Relaxed structures: P42/mnm MgF2(100) on Fm-3m NaBr(100)

4 cells of MgF2(100) on 3 of NaBr(100), with [001] along [001]; the film is strained by −2.7% and −3.7% in the plane and +3.7% along its normal. The learned potential PET-MAD placed the film on the substrate, for up to three pairs of terminations. DFT then relaxed up to 6 Å on each side of the interface, with the rest of the substrate held and the rest of the film rigid, and the same atoms of each slab alone.

The interface (21 Br, 64 F, 32 Mg and 21 Na atoms), relaxed in r2SCAN+rVV10:
138
Lattice="4.165 4.165 0 -8.3299 4.165 0 0 0 51.84" pbc="T T F"
Br -2.081 2.077 6.507
Br -6.246 6.242 6.507
Br -2.081 6.242 6.507
Na -4.162 4.162 6.637
Na 0.003 4.162 6.637
Na -4.162 8.327 6.637
Na -2.074 2.085 9.498
Br -4.165 4.162 9.535
Br 0 4.162 9.535
Na -6.239 6.25 9.498
Na -2.074 6.25 9.498
Br -4.165 8.327 9.535
Na 0 0 12.468
Br -2.083 2.083 12.468
Br 2.083 2.083 12.468
Na -4.165 4.165 12.468
Na 0 4.165 12.468
Br -2.082 6.247 12.468
Br 0 0 15.413
Na -2.083 2.083 15.413
Na 2.083 2.083 15.413
Br -4.165 4.165 15.413
Br 0 4.165 15.413
Na -2.082 6.247 15.413
Na 0 0 18.358
Br -2.083 2.083 18.358
Br 2.083 2.083 18.358
Na -4.165 4.165 18.358
Na 0 4.165 18.358
Br -2.082 6.247 18.358
Br -0.016 0.021 21.272
Na -2.078 2.084 21.332
Br -4.136 4.141 21.32
Na -6.223 6.228 21.311
Na -2.097 6.267 21.343
Br 0.003 4.168 21.357
Na -0.036 0.045 24.203
Br -6.154 6.162 24.219
Na -4.089 4.099 24.33
Na -0.02 4.196 24.295
Br -2.197 6.37 24.272
Br -2.041 2.051 24.387
F -0.709 4.897 26.41
F -0.161 0.185 26.555
F -3.446 3.469 26.784
F 1.548 2.645 27.068
Mg -1.744 3.839 27.604
Mg -7.065 5.021 27.63
Mg 0.351 5.931 27.603
Mg -4.994 7.09 27.633
F -5.218 5.244 28.329
F -2.031 2.055 28.395
F -3.149 7.34 28.408
F -0.082 4.271 28.651
F -4.742 2.667 29.09
F -2.642 4.768 29.091
F 0.481 1.58 29.254
F 2.61 3.709 29.255
Mg -4.376 4.401 29.949
Mg -2.294 6.485 29.991
Mg -1.254 1.279 30.072
Mg 0.845 3.345 30.055
F -0.891 2.989 30.919
F -6.093 4.05 30.852
F 1.201 5.081 30.918
F -4.025 6.118 30.852
F -3.49 3.515 31.501
F -1.412 5.603 31.524
F -0.368 0.394 31.575
F 1.715 2.475 31.565
Mg -1.773 3.881 32.416
Mg -6.979 4.922 32.416
Mg 0.31 5.963 32.416
Mg -4.896 7.005 32.416
F -2.152 2.175 33.303
F -0.07 4.257 33.303
F -5.276 5.299 33.303
F -3.193 7.381 33.303
F 0.451 1.654 33.907
F -4.755 2.696 33.907
F 2.534 3.737 33.907
F -2.672 4.778 33.907
Mg -1.253 1.277 34.792
Mg 0.83 3.36 34.792
Mg -4.377 4.401 34.792
Mg -2.294 6.484 34.792
F -0.873 2.983 35.681
F -6.079 4.024 35.681
F 1.209 5.065 35.681
F -3.997 6.106 35.681
F -0.352 0.38 36.283
F 1.73 2.463 36.283
F -3.476 3.504 36.283
F -1.394 5.586 36.283
Mg -1.773 3.881 37.171
Mg -6.979 4.922 37.171
Mg 0.31 5.963 37.171
Mg -4.896 7.005 37.171
F -2.152 2.175 38.057
F -0.07 4.257 38.057
F -5.276 5.299 38.057
F -3.193 7.381 38.057
F 0.451 1.654 38.661
F -4.755 2.696 38.661
F 2.534 3.737 38.661
F -2.672 4.778 38.661
Mg -1.253 1.277 39.547
Mg 0.83 3.36 39.547
Mg -4.377 4.401 39.547
Mg -2.294 6.484 39.547
F -0.892 2.999 40.417
F -6.098 4.04 40.417
F 1.191 5.082 40.417
F -4.016 6.123 40.417
F -0.374 0.401 41.078
F 1.709 2.483 41.078
F -3.497 3.525 41.078
F -1.415 5.607 41.078
Mg -1.769 3.878 41.937
Mg -6.975 4.92 41.937
Mg 0.313 5.961 41.937
Mg -4.893 7.002 41.937
F -2.107 2.133 42.778
F -0.024 4.215 42.778
F -5.23 5.256 42.778
F -3.148 7.339 42.778
F 0.532 1.578 43.528
F -4.674 2.619 43.528
F 2.615 3.66 43.528
F -2.591 4.701 43.528
Mg -1.282 1.31 44.339
Mg 0.8 3.393 44.339
Mg -4.406 4.434 44.339
Mg -2.324 6.516 44.339
F -0.714 2.825 45.311
F -5.92 3.866 45.311
F 1.368 4.907 45.311
F -3.838 5.949 45.311

The strained slab of P42/mnm MgF2(100) alone (64 F and 32 Mg atoms), relaxed in r2SCAN+rVV10:
96
Lattice="4.165 4.165 0 -8.3299 4.165 0 0 0 32" pbc="T T F"
F -0.204 0.228 6.688
F 1.879 2.311 6.688
F -3.327 3.352 6.688
F -1.245 5.435 6.688
Mg -1.804 3.911 7.641
Mg -7.01 4.952 7.641
Mg 0.278 5.994 7.641
Mg -4.928 7.035 7.641
F -2.071 2.096 8.452
F 0.011 4.178 8.452
F -5.195 5.219 8.452
F -3.113 7.302 8.452
F 0.499 1.608 9.203
F -4.707 2.649 9.203
F 2.581 3.69 9.203
F -2.625 4.731 9.203
Mg -1.247 1.271 10.037
Mg 0.835 3.354 10.037
Mg -4.371 4.395 10.037
Mg -2.289 6.478 10.037
F -0.892 2.998 10.902
F -6.098 4.04 10.902
F 1.19 5.081 10.902
F -4.016 6.122 10.902
F -0.372 0.396 11.568
F 1.711 2.478 11.568
F -3.495 3.52 11.568
F -1.413 5.602 11.568
Mg -1.772 3.879 12.435
Mg -6.979 4.92 12.435
Mg 0.31 5.962 12.435
Mg -4.896 7.003 12.435
F -2.152 2.173 13.321
F -0.07 4.256 13.321
F -5.276 5.297 13.321
F -3.193 7.38 13.321
F 0.451 1.653 13.925
F -4.755 2.694 13.925
F 2.534 3.735 13.925
F -2.672 4.777 13.925
Mg -1.253 1.276 14.811
Mg 0.83 3.358 14.811
Mg -4.376 4.399 14.811
Mg -2.294 6.482 14.811
F -0.873 2.981 15.699
F -6.079 4.022 15.699
F 1.21 5.064 15.699
F -3.996 6.105 15.699
F -0.352 0.379 16.301
F 1.73 2.461 16.301
F -3.476 3.502 16.301
F -1.393 5.585 16.301
Mg -1.772 3.879 17.189
Mg -6.979 4.92 17.189
Mg 0.31 5.962 17.189
Mg -4.896 7.003 17.189
F -2.152 2.173 18.076
F -0.07 4.256 18.076
F -5.276 5.297 18.076
F -3.193 7.38 18.076
F 0.451 1.653 18.68
F -4.755 2.694 18.68
F 2.534 3.735 18.68
F -2.672 4.777 18.68
Mg -1.253 1.276 19.565
Mg 0.83 3.358 19.565
Mg -4.376 4.399 19.565
Mg -2.294 6.482 19.565
F -0.892 2.998 20.436
F -6.098 4.039 20.436
F 1.191 5.08 20.436
F -4.015 6.121 20.436
F -0.373 0.399 21.097
F 1.709 2.482 21.097
F -3.497 3.523 21.097
F -1.415 5.605 21.097
Mg -1.769 3.877 21.956
Mg -6.975 4.918 21.956
Mg 0.314 5.959 21.956
Mg -4.893 7.001 21.956
F -2.107 2.131 22.796
F -0.024 4.213 22.796
F -5.23 5.255 22.796
F -3.148 7.337 22.796
F 0.533 1.576 23.546
F -4.674 2.617 23.546
F 2.615 3.659 23.546
F -2.591 4.7 23.546
Mg -1.282 1.309 24.357
Mg 0.8 3.391 24.357
Mg -4.406 4.432 24.357
Mg -2.323 6.515 24.357
F -0.714 2.823 25.33
F -5.92 3.865 25.33
F 1.368 4.906 25.33
F -3.838 5.947 25.33
